Relaxed point defects in Ti4N3 (C2/m)

Each is one defect in a periodic cell, named by the atoms that it adds and removes. Nearby atoms may have rearranged, and its site needn't be the most stable one. Unless it was free, the lattice is the bulk crystal's, which may come from another functional.

Cu in place of one Ti atom (CuN30Ti39), relaxed in r2SCAN:
70
Lattice="-4.0084 7.5013 -5.028 -4.0084 -7.5013 -5.028 -9.9037 0 0.0884" pbc="T T T"
Cu -13.856 0 -9.571
N -10.743 0 -8.755
N -15.758 -1.54 -8.713
N -15.758 1.54 -8.713
Ti -12.092 -1.485 -8.067
Ti -7.115 0 -8.144
Ti -12.092 1.485 -8.067
N -13.452 -2.986 -7.48
N -8.495 -1.502 -7.518
N -8.495 1.502 -7.518
N -13.452 2.986 -7.48
N -13.441 0 -7.425
Ti -14.805 -4.492 -6.868
Ti -9.861 -3.012 -6.904
Ti -14.811 -1.465 -6.913
Ti -9.847 0 -6.904
Ti -14.811 1.465 -6.913
Ti -9.861 3.012 -6.904
Ti -14.805 4.492 -6.868
N -6.237 -3.001 -6.272
N -6.227 0 -6.294
N -6.237 3.001 -6.272
N -11.194 -4.525 -6.219
N -11.187 -1.506 -6.219
N -11.187 1.506 -6.219
N -11.194 4.525 -6.219
Ti -7.528 -4.506 -5.658
Ti -7.513 -1.5 -5.685
Ti -7.513 1.5 -5.685
Ti -7.528 4.506 -5.658
Ti -12.452 -6.036 -5.608
Ti -12.475 -3.005 -5.628
Ti -12.446 0 -5.608
Ti -12.475 3.005 -5.628
Ti -12.452 6.036 -5.608
Ti -5.45 0 -4.353
Ti -5.46 -5.998 -4.327
Ti -10.451 -4.537 -4.272
Ti -5.459 -2.997 -4.342
Ti -10.41 -1.51 -4.291
Ti -10.41 1.51 -4.291
Ti -5.459 2.997 -4.342
Ti -10.451 4.537 -4.272
Ti -5.46 5.998 -4.327
N -6.746 -4.496 -3.727
N -11.701 -3.007 -3.687
N -6.739 -1.496 -3.738
N -11.687 0 -3.684
N -6.739 1.496 -3.738
N -11.701 3.007 -3.687
N -6.746 4.496 -3.727
Ti -3.152 -4.47 -3.069
Ti -8.078 -2.989 -3.05
Ti -3.121 -1.501 -3.088
Ti -8.091 0 -3.112
Ti -3.121 1.501 -3.088
Ti -8.078 2.989 -3.05
Ti -3.152 4.47 -3.069
N -4.499 -2.983 -2.479
N -4.482 0 -2.498
N -4.499 2.983 -2.479
N -9.434 -1.502 -2.441
N -9.434 1.502 -2.441
Ti -5.859 -1.479 -1.885
Ti -5.859 1.479 -1.885
Ti -10.783 0 -1.845
N -7.203 0 -1.251
N -2.216 -1.505 -1.238
N -2.216 1.505 -1.238
Ti -3.481 0 -0.646

Cu in place of one N atom (CuN29Ti40), relaxed in r2SCAN:
70
Lattice="-4.0084 7.5013 -5.028 -4.0084 -7.5013 -5.028 -9.9037 0 0.0884" pbc="T T T"
Ti -14.369 0 -9.332
Cu -10.771 0 -8.834
N -15.689 -1.493 -8.721
N -15.689 1.493 -8.721
Ti -7.135 0 -8.12
Ti -12.175 -1.611 -8.006
Ti -12.175 1.611 -8.006
N -8.473 -1.514 -7.523
N -13.448 0 -7.459
N -8.473 1.514 -7.523
N -13.467 -3.037 -7.449
N -13.467 3.037 -7.449
Ti -14.806 -4.502 -6.886
Ti -9.845 -2.995 -6.892
Ti -14.803 -1.492 -6.87
Ti -14.803 1.492 -6.87
Ti -9.845 2.995 -6.892
Ti -14.806 4.502 -6.886
Ti -9.751 0 -6.719
N -6.234 -3.005 -6.266
N -6.238 0 -6.282
N -6.234 3.005 -6.266
N -11.181 -4.511 -6.225
N -11.191 -1.522 -6.213
N -11.191 1.522 -6.213
N -11.181 4.511 -6.225
Ti -7.52 -4.538 -5.662
Ti -7.498 -1.514 -5.673
Ti -7.498 1.514 -5.673
Ti -7.52 4.538 -5.662
Ti -12.469 -6.013 -5.62
Ti -12.478 -3.031 -5.602
Ti -12.442 0 -5.64
Ti -12.478 3.031 -5.602
Ti -12.469 6.013 -5.62
Ti -5.336 -5.824 -4.371
Ti -5.467 0 -4.362
Ti -5.336 5.824 -4.371
Ti -10.411 -4.501 -4.296
Ti -5.442 -2.977 -4.34
Ti -10.409 -1.502 -4.283
Ti -10.409 1.502 -4.283
Ti -5.442 2.977 -4.34
Ti -10.411 4.501 -4.296
N -6.731 -4.47 -3.724
N -11.688 -3.003 -3.693
N -6.756 -1.497 -3.744
N -11.693 0 -3.697
N -6.756 1.497 -3.744
N -11.688 3.003 -3.693
N -6.731 4.47 -3.724
Ti -3.11 -4.484 -3.079
Ti -3.123 -1.516 -3.15
Ti -8.082 0 -3.053
Ti -3.123 1.516 -3.15
Ti -3.11 4.484 -3.079
Ti -8.072 -2.988 -3.047
Ti -8.072 2.988 -3.047
N -4.498 0 -2.584
N -4.48 -2.99 -2.482
N -9.433 -1.492 -2.452
N -9.433 1.492 -2.452
N -4.48 2.99 -2.482
Ti -5.853 -1.502 -1.9
Ti -5.853 1.502 -1.9
Ti -10.805 0 -1.844
N -2.22 -1.504 -1.273
N -2.22 1.504 -1.273
N -7.176 0 -1.209
Ti -3.556 0 -0.849
